Relaxed surfaces of TiMgSc4Cs6S12 (P2/m)

Miller indices refer to the conventional cell with roughly a = 6.7 Å, b = 11.6 Å, c = 8.3 Å, beta = 105.6°. A slab's termination, or an adsorbate's site, needn't be the most stable one. Unless it was free, the lattice is the bulk crystal's, which may come from another functional.

A (131) slab (24 Cs, 4 Mg, 48 S, 16 Sc and 4 Ti atoms), relaxed in r2SCAN:
96
Lattice="11.9226 0 0 2.9656 17.6542 0 0 0 25.9619" pbc="T T F"
Cs 1.517 2.444 7.974
Cs 6.556 8.243 8.027
Cs 4.011 5.349 8.114
Cs 9.079 11.177 8.072
Cs 11.502 14.197 8.053
S 12.41 5.724 8.232
Cs 13.995 17.136 8.173
S 9.94 2.743 8.347
S 3.098 8.817 8.335
S 5.493 11.828 8.257
S 10.237 17.488 8.339
S 7.991 14.81 8.397
S 7.376 5 8.762
S 4.849 1.964 8.9
Sc 7.488 2.468 8.92
Sc 9.998 5.323 8.865
S 9.851 7.988 8.91
Mg 12.533 8.212 8.896
S 12.38 11.022 8.933
Sc 3.056 11.226 8.909
S 5.486 16.858 8.907
Sc 5.514 14.244 8.971
Ti 7.995 17.152 9.036
S 2.897 13.94 9.106
S 10.045 5.365 11.332
S 8.054 17.075 11.32
S 7.516 2.368 11.351
Cs 1.519 4.973 11.382
Cs 4.002 7.91 11.413
Sc 9.919 7.942 11.433
S 12.515 8.319 11.406
Cs 6.51 10.836 11.355
S 3.088 11.34 11.401
Cs 9.011 13.786 11.431
S 5.473 14.148 11.421
Cs 11.475 16.779 11.414
Cs 10.966 2.05 11.474
Mg 7.434 5.033 11.516
Sc 12.396 10.851 11.468
Sc 4.914 2.159 11.589
Ti 2.87 13.904 11.568
Sc 5.394 16.841 11.622
S 2.388 1.695 11.708
S 2.86 16.321 11.733
S 4.862 4.675 11.782
S 7.372 7.644 11.804
S 12.439 13.528 11.76
S 9.852 10.577 11.896
S 3.039 13.768 14.065
S 5.063 2.016 14.18
S 10.031 8.024 14.229
S 12.375 10.817 14.201
S 5.519 16.701 14.158
S 7.538 4.996 14.254
Sc 7.497 7.504 14.34
Mg 2.491 1.658 14.446
Sc 5.012 4.532 14.373
Ti 10.021 10.441 14.394
Cs 10.882 4.641 14.488
Cs 1.416 7.566 14.548
S 7.418 10.198 14.541
Cs 3.88 10.559 14.531
Sc 12.418 13.494 14.494
Sc 2.972 16.404 14.529
Cs 8.889 16.435 14.548
S 11.803 1.326 14.63
Cs 8.406 1.718 14.58
S 2.41 4.323 14.61
S 4.837 7.27 14.642
S 9.803 13.006 14.561
Cs 6.381 13.509 14.607
S 12.299 16.027 14.556
Ti 4.896 7.193 16.926
S 9.994 10.405 16.856
Sc 2.438 4.223 17.041
Sc 7.377 10.101 16.991
S 12.433 13.323 17.029
Sc 11.85 1.368 17.097
S 5.076 4.727 17.062
S 7.405 7.488 17.055
Sc 9.835 13.119 17.053
Mg 12.281 16.133 17.066
S 3.04 16.357 17.052
S 2.549 1.691 17.2
S 11.908 3.948 17.615
S 2.654 6.857 17.623
S 4.9 9.536 17.564
S 9.793 15.528 17.627
S 9.438 0.967 17.73
S 7.398 12.517 17.705
Cs 5.915 1.342 17.848
Cs 10.819 7.209 17.789
Cs 13.312 10.148 17.909
Cs 3.812 13.168 17.89
Cs 6.335 16.102 17.935
Cs 8.409 4.247 17.988

A (110) slab (24 Cs, 4 Mg, 48 S, 16 Sc and 4 Ti atoms), relaxed in r2SCAN with the first 36 atoms held:
96
Lattice="13.3716 0 0 -2.2215 16.3577 0 0 0 27.6064" pbc="T T F"
Cs 2.802 4.545 11.935
Cs 9.474 4.544 11.928
Cs 1.691 12.724 11.935
Cs 8.364 12.722 11.928
S 7.134 1.988 12.531
S 6.023 10.167 12.531
S 0.632 2.037 12.56
S -0.479 10.216 12.56
Ti 5.029 0.683 12.867
Mg 11.714 0.683 12.867
Ti 3.918 8.862 12.867
Mg 10.604 8.862 12.867
S 8.314 7.508 13.174
S 1.812 7.557 13.203
S 0.702 15.736 13.203
S 7.204 15.687 13.174
Cs -0.528 5.001 13.807
Cs 6.145 4.999 13.8
Cs -1.639 13.18 13.807
Cs 5.034 13.178 13.8
S 3.979 2.408 14.33
S 2.868 10.587 14.33
S 10.593 2.504 14.434
S 9.483 10.683 14.434
Sc 1.659 1.133 14.717
Sc 0.549 9.312 14.717
Sc 8.422 1.144 14.76
Sc 7.312 9.323 14.76
S 4.965 7.985 14.961
S 3.854 16.164 14.961
S 11.777 7.978 15.106
S 10.666 16.157 15.106
Cs 2.816 5.455 15.672
Cs 9.502 5.455 15.672
Cs 1.705 13.634 15.672
Cs 8.391 13.634 15.672
Cs 9.782 2.464 7.435
Cs 3.121 2.42 7.468
S 9.834 5.783 8.649
S 6.983 1.055 8.709
S 3.121 5.71 8.705
S 0.314 1.078 8.781
S 6.243 8.562 8.796
S -0.424 8.835 8.83
Cs 6.508 4.684 9.039
Cs 5.415 11.93 9.072
Cs -0.28 4.557 9.158
Cs -1.506 12.115 9.17
S 0.809 14.991 9.291
S 7.482 14.918 9.355
Sc 4.08 7.75 9.494
Sc 10.815 7.807 9.498
Sc 2.853 16.248 9.621
Sc 9.519 16.243 9.675
S 9.44 9.621 10.558
S 10.529 1.695 10.731
S 2.882 9.609 10.702
Sc 8.418 0.225 10.931
Sc 1.678 0.253 10.895
S 3.96 1.656 10.863
Sc 0.492 8.538 11.111
Sc 7.207 8.521 11.136
S 10.788 15.107 11.379
S 11.911 6.964 11.516
S 3.949 15.241 11.51
S 5.046 7.063 11.634
S 6.122 11.188 16.113
S 7.215 3.017 16.152
Sc 11.572 1.598 16.416
S -0.529 11.071 16.355
S 0.56 2.881 16.479
Sc 10.441 9.823 16.498
Sc 5.224 1.548 16.682
Sc 4.121 9.756 16.744
S 8.45 8.273 16.794
S 9.582 0.091 16.862
S 1.779 8.337 16.894
S 2.899 0.194 16.954
Mg 8.451 1.955 17.95
Ti 2.025 1.98 18.034
Ti 0.895 10.135 17.974
Mg 7.34 10.103 17.983
S 3.824 3.338 18.165
S 9.425 11.369 18.208
S 2.631 11.548 18.179
S 10.594 3.129 18.289
Cs 6.229 6.028 18.28
Cs 5.167 13.933 18.341
Cs -0.709 6.249 18.483
S 6.459 0.836 18.82
S 5.282 9.124 18.801
Cs -1.242 12.946 19.295
S -0.324 9.592 19.693
S 1.193 1.402 20.004
Cs 11.332 0.722 20.375
Cs 4.374 1.778 21.144

A (10-1) slab (12 Cs, 2 Mg, 24 S, 8 Sc and 2 Ti atoms), relaxed in r2SCAN with the first 24 atoms held:
48
Lattice="9.0961 0 0 0 11.5967 0 0 0 25.7951" pbc="T T F"
S 8.96 5.798 10.953
S 8.958 1.996 11.068
S 8.958 9.6 11.068
Mg 1.62 0 11.371
Cs 6.168 0 11.371
Sc 1.62 3.824 11.371
Cs 6.168 3.871 11.371
Cs 6.168 7.726 11.371
Sc 1.62 7.773 11.371
S 3.378 1.996 11.675
S 3.378 9.6 11.675
S 3.375 5.798 11.789
S 1.493 0 14.019
S 1.545 3.981 14.006
S 1.545 7.616 14.006
Sc 3.239 1.885 14.279
Cs 7.787 1.943 14.279
Ti 3.239 5.798 14.279
Cs 7.787 5.798 14.279
Sc 3.239 9.712 14.279
Cs 7.787 9.654 14.279
S 4.985 0 14.539
S 4.934 3.981 14.553
S 4.934 7.616 14.553
Cs 4.484 5.798 7.718
S 7.381 0 8.148
S 7.527 4.022 8.097
S 7.527 7.575 8.097
Cs 4.403 1.955 8.157
Cs 4.403 9.642 8.157
S 1.677 0 8.556
Sc 9.036 1.904 8.649
Sc 9.036 9.692 8.649
S 1.67 3.983 8.656
Ti 9.023 5.798 8.702
S 1.67 7.614 8.656
S 3.065 5.798 16.683
S 3.127 2.002 16.893
S 3.127 9.595 16.893
Mg 5.015 0 16.989
Sc 4.95 3.812 17.003
Sc 4.95 7.784 17.003
S 6.595 2.001 17.462
S 6.595 9.596 17.462
Cs 0.454 0 17.633
S 6.448 5.798 17.595
Cs 0.346 3.869 17.851
Cs 0.346 7.728 17.851
